Relaxed crystal structures

Zn15GeO16 (Cm), relaxed in B3LYP:
{"group": "Cm", "cell": {"a": 10.76, "b": 13.06, "c": 7.811, "beta": 133.5}, "sites": [["Zn", "2a", 0, 0, 0], ["Zn", "2a", 0.0911, 0, 0.6678], ["Zn", "2a", 0.4769, 0, 0.0057], ["Zn", "4b", 0.0677, 0.2532, 0.6686], ["Zn", "4b", 0.222, 0.128, 0.496], ["Zn", "4b", 0.2516, 0.3769, 0.5033], ["Zn", "4b", 0.311, 0.3752, 0.1556], ["Zn", "4b", 0.3223, 0.1272, 0.1768], ["Zn", "4b", 0.4838, 0.2487, 0.9995], ["Ge", "2a", 0.5652, 0, 0.6672], ["O", "2a", 0.293, 0, 0.6652], ["O", "2a", 0.2983, 0, 0.0256], ["O", "2a", 0.7989, 0, 0.981], ["O", "2a", 0.8966, 0, 0.6702], ["O", "4b", 0.0274, 0.1344, 0.4845], ["O", "4b", 0.0663, 0.3827, 0.515], ["O", "4b", 0.1279, 0.377, 0.1621], ["O", "4b", 0.1333, 0.1281, 0.1722], ["O", "4b", 0.2965, 0.2486, 0.9991], ["O", "4b", 0.3807, 0.2474, 0.6676]]}

SrZn15O16 (Cm), relaxed in B3LYP:
{"group": "Cm", "cell": {"a": 10.66, "b": 13.272, "c": 7.838, "beta": 132.83}, "sites": [["Sr", "2a", 0, 0, 0], ["Zn", "2a", 0.0948, 0, 0.6613], ["Zn", "2a", 0.5055, 0, 0.9919], ["Zn", "2a", 0.5725, 0, 0.6496], ["Zn", "4b", 0.0056, 0.2515, 0.0008], ["Zn", "4b", 0.0877, 0.2498, 0.6664], ["Zn", "4b", 0.248, 0.3749, 0.4879], ["Zn", "4b", 0.2584, 0.1319, 0.5079], ["Zn", "4b", 0.334, 0.3705, 0.1716], ["Zn", "4b", 0.3471, 0.1261, 0.1653], ["O", "2a", 0.2209, 0, 0.9978], ["O", "2a", 0.2817, 0, 0.6565], ["O", "2a", 0.7021, 0, 0.9965], ["O", "2a", 0.7392, 0, 0.6134], ["O", "4b", 0.0301, 0.1445, 0.1949], ["O", "4b", 0.0303, 0.3766, 0.1561], ["O", "4b", 0.192, 0.247, 0.9971], ["O", "4b", 0.2802, 0.2552, 0.6731], ["O", "4b", 0.4392, 0.1279, 0.4924], ["O", "4b", 0.4459, 0.376, 0.5056]]}

HgZn15O16 (Cm), relaxed in B3LYP:
{"group": "Cm", "cell": {"a": 10.661, "b": 13.202, "c": 7.817, "beta": 132.97}, "sites": [["Hg", "2a", 0, 0, 0], ["Zn", "2a", 0.0845, 0, 0.6612], ["Zn", "2a", 0.4975, 0, 0.9988], ["Zn", "2a", 0.5732, 0, 0.6608], ["Zn", "4b", 0.0827, 0.2494, 0.6685], ["Zn", "4b", 0.2461, 0.3737, 0.4952], ["Zn", "4b", 0.2522, 0.128, 0.507], ["Zn", "4b", 0.3275, 0.3736, 0.169], ["Zn", "4b", 0.3393, 0.1274, 0.1703], ["Zn", "4b", 0.499, 0.2491, 0.9998], ["O", "2a", 0.2117, 0, 0.001], ["O", "2a", 0.2742, 0, 0.6631], ["O", "2a", 0.6888, 0, 0.999], ["O", "2a", 0.7442, 0, 0.6304], ["O", "4b", 0.0228, 0.1383, 0.1874], ["O", "4b", 0.0236, 0.3752, 0.1633], ["O", "4b", 0.187, 0.2486, 0.9998], ["O", "4b", 0.2728, 0.2523, 0.6714], ["O", "4b", 0.4361, 0.127, 0.4984], ["O", "4b", 0.4389, 0.3755, 0.5039]]}

Zn15SiO16 (Cm), relaxed in B3LYP:
{"group": "Cm", "cell": {"a": 10.655, "b": 13.121, "c": 7.78, "beta": 133.08}, "sites": [["Zn", "2a", 0, 0, 0], ["Zn", "2a", 0.083, 0, 0.6646], ["Zn", "2a", 0.5023, 0, 0.0062], ["Zn", "4b", 0.0836, 0.2477, 0.6767], ["Zn", "4b", 0.2467, 0.1269, 0.4975], ["Zn", "4b", 0.2553, 0.3762, 0.5057], ["Zn", "4b", 0.3266, 0.1228, 0.162], ["Zn", "4b", 0.3302, 0.3725, 0.1715], ["Zn", "4b", 0.4977, 0.25, 0.0032], ["Si", "2a", 0.5825, 0, 0.6683], ["O", "2a", 0.313, 0, 0.0007], ["O", "2a", 0.427, 0, 0.67], ["O", "2a", 0.7714, 0, 0.9454], ["O", "2a", 0.8957, 0, 0.67], ["O", "4b", 0.0601, 0.1272, 0.4992], ["O", "4b", 0.0645, 0.3961, 0.5296], ["O", "4b", 0.1422, 0.1241, 0.1672], ["O", "4b", 0.1419, 0.3753, 0.1707], ["O", "4b", 0.311, 0.2493, 0.0072], ["O", "4b", 0.3919, 0.2499, 0.6687]]}

MgZn15O16 (Cm), relaxed in B3LYP:
{"group": "Cm", "cell": {"a": 10.548, "b": 13.098, "c": 7.745, "beta": 132.92}, "sites": [["Mg", "2a", 0, 0, 0], ["Zn", "2a", 0.0847, 0, 0.6679], ["Zn", "2a", 0.5015, 0, 0.9994], ["Zn", "2a", 0.5842, 0, 0.6657], ["Zn", "4b", 0.0009, 0.2499, 0.0009], ["Zn", "4b", 0.0839, 0.2502, 0.6665], ["Zn", "4b", 0.2501, 0.1253, 0.4993], ["Zn", "4b", 0.2504, 0.3755, 0.4998], ["Zn", "4b", 0.3334, 0.1244, 0.1656], ["Zn", "4b", 0.3351, 0.3746, 0.1674], ["O", "2a", 0.1879, 0, 0.9997], ["O", "2a", 0.274, 0, 0.6666], ["O", "2a", 0.6918, 0, 0.0001], ["O", "2a", 0.776, 0, 0.6694], ["O", "4b", 0.024, 0.124, 0.1653], ["O", "4b", 0.0237, 0.3752, 0.1663], ["O", "4b", 0.1907, 0.2499, 0.0001], ["O", "4b", 0.274, 0.2502, 0.6667], ["O", "4b", 0.4404, 0.1249, 0.4995], ["O", "4b", 0.4407, 0.375, 0.5002]]}

CaZn15O16 (Cm), relaxed in B3LYP:
{"group": "Cm", "cell": {"a": 10.614, "b": 13.217, "c": 7.806, "beta": 132.83}, "sites": [["Ca", "2a", 0, 0, 0], ["Zn", "2a", 0.0924, 0, 0.664], ["Zn", "2a", 0.506, 0, 0.9952], ["Zn", "2a", 0.5779, 0, 0.6552], ["Zn", "4b", 0.0052, 0.2512, 0.0008], ["Zn", "4b", 0.0878, 0.25, 0.6668], ["Zn", "4b", 0.2501, 0.3749, 0.492], ["Zn", "4b", 0.2571, 0.1294, 0.5056], ["Zn", "4b", 0.3359, 0.3718, 0.1705], ["Zn", "4b", 0.3431, 0.1255, 0.1656], ["O", "2a", 0.2095, 0, 0.9988], ["O", "2a", 0.2807, 0, 0.6613], ["O", "2a", 0.7003, 0, 0.998], ["O", "2a", 0.7536, 0, 0.6328], ["O", "4b", 0.029, 0.3762, 0.1599], ["O", "4b", 0.0298, 0.1373, 0.1849], ["O", "4b", 0.193, 0.2482, 0.9984], ["O", "4b", 0.2793, 0.2533, 0.6708], ["O", "4b", 0.4413, 0.1268, 0.4954], ["O", "4b", 0.4456, 0.3755, 0.5038]]}

CdZn15O16 (Cm), relaxed in B3LYP:
{"group": "Cm", "cell": {"a": 10.629, "b": 13.189, "c": 7.801, "beta": 132.93}, "sites": [["Cd", "2a", 0, 0, 0], ["Zn", "2a", 0.0867, 0, 0.6627], ["Zn", "2a", 0.5007, 0, 0.9976], ["Zn", "2a", 0.5767, 0, 0.66], ["Zn", "4b", 0.0011, 0.2509, 0.9997], ["Zn", "4b", 0.0844, 0.2497, 0.6673], ["Zn", "4b", 0.2482, 0.3743, 0.4948], ["Zn", "4b", 0.2534, 0.1279, 0.505], ["Zn", "4b", 0.3312, 0.3734, 0.1686], ["Zn", "4b", 0.3393, 0.1263, 0.1678], ["O", "2a", 0.2065, 0, 0.9997], ["O", "2a", 0.276, 0, 0.663], ["O", "2a", 0.6924, 0, 0.9986], ["O", "2a", 0.7532, 0, 0.6383], ["O", "4b", 0.025, 0.1353, 0.182], ["O", "4b", 0.0251, 0.3755, 0.1626], ["O", "4b", 0.1894, 0.2488, 0.999], ["O", "4b", 0.2748, 0.2521, 0.6698], ["O", "4b", 0.4385, 0.1265, 0.4975], ["O", "4b", 0.4412, 0.3754, 0.5028]]}

Zn15SnO16 (Cm), relaxed in B3LYP:
{"group": "Cm", "cell": {"a": 10.752, "b": 13.178, "c": 7.837, "beta": 133.21}, "sites": [["Zn", "2a", 0, 0, 0], ["Zn", "2a", 0.0748, 0, 0.6608], ["Zn", "2a", 0.4797, 0, 0.9984], ["Zn", "4b", 0.0687, 0.2501, 0.6602], ["Zn", "4b", 0.2241, 0.1281, 0.4879], ["Zn", "4b", 0.2449, 0.3741, 0.4914], ["Zn", "4b", 0.3173, 0.1286, 0.156], ["Zn", "4b", 0.3196, 0.3743, 0.1609], ["Zn", "4b", 0.4851, 0.2489, 0.9909], ["Sn", "2a", 0.5633, 0, 0.6612], ["O", "2a", 0.2935, 0, 0.0009], ["O", "2a", 0.3388, 0, 0.6569], ["O", "2a", 0.8218, 0, 0.017], ["O", "2a", 0.8841, 0, 0.6618], ["O", "4b", 0.0393, 0.1271, 0.4921], ["O", "4b", 0.0523, 0.3678, 0.481], ["O", "4b", 0.1293, 0.3763, 0.1549], ["O", "4b", 0.1335, 0.1282, 0.1623], ["O", "4b", 0.2963, 0.2515, 0.989], ["O", "4b", 0.3814, 0.2481, 0.6594]]}

PbZn15O16 (Cm), relaxed in B3LYP:
{"group": "Cm", "cell": {"a": 10.723, "b": 13.244, "c": 7.849, "beta": 133.03}, "sites": [["Pb", "2a", 0, 0, 0], ["Zn", "2a", 0.0866, 0, 0.6591], ["Zn", "2a", 0.4938, 0, 0.9953], ["Zn", "2a", 0.5652, 0, 0.6549], ["Zn", "4b", 0.0807, 0.2492, 0.6675], ["Zn", "4b", 0.2432, 0.3742, 0.4926], ["Zn", "4b", 0.2507, 0.1306, 0.507], ["Zn", "4b", 0.3228, 0.3725, 0.1693], ["Zn", "4b", 0.3423, 0.1278, 0.1695], ["Zn", "4b", 0.4978, 0.2492, 0.9996], ["O", "2a", 0.2237, 0, 0.9999], ["O", "2a", 0.2735, 0, 0.657], ["O", "2a", 0.687, 0, 0.9968], ["O", "2a", 0.7325, 0, 0.6193], ["O", "4b", 0.019, 0.1419, 0.1919], ["O", "4b", 0.0249, 0.3748, 0.1611], ["O", "4b", 0.1844, 0.2473, 0.9984], ["O", "4b", 0.2715, 0.2537, 0.6725], ["O", "4b", 0.4321, 0.1283, 0.4947], ["O", "4b", 0.4375, 0.3763, 0.5053]]}

Zn15SnO16 (Cm), no spin, relaxed in B3LYP:
{"group": "Cm", "cell": {"a": 10.752, "b": 13.178, "c": 7.837, "beta": 133.21}, "sites": [["Zn", "2a", 0, 0, 0], ["Zn", "2a", 0.0747, 0, 0.6608], ["Zn", "2a", 0.4798, 0, -0.0016], ["Zn", "4b", 0.0687, 0.2501, 0.6603], ["Zn", "4b", 0.2241, 0.1281, 0.4879], ["Zn", "4b", 0.2449, 0.3741, 0.4914], ["Zn", "4b", 0.3197, 0.3742, 0.1609], ["Zn", "4b", 0.3173, 0.1286, 0.1559], ["Zn", "4b", 0.4851, 0.2489, 0.9909], ["Sn", "2a", 0.5634, 0, 0.6611], ["O", "2a", 0.3392, 0, 0.6568], ["O", "2a", 0.2935, 0, 0.0008], ["O", "2a", 0.8218, 0, 1.0172], ["O", "2a", 0.8841, 0, 0.6617], ["O", "4b", 0.0394, 0.1271, 0.4922], ["O", "4b", 0.0522, 0.3677, 0.4809], ["O", "4b", 0.1294, 0.3763, 0.1549], ["O", "4b", 0.1335, 0.1282, 0.1623], ["O", "4b", 0.2964, 0.2515, 0.989], ["O", "4b", 0.3814, 0.2481, 0.6595]]}
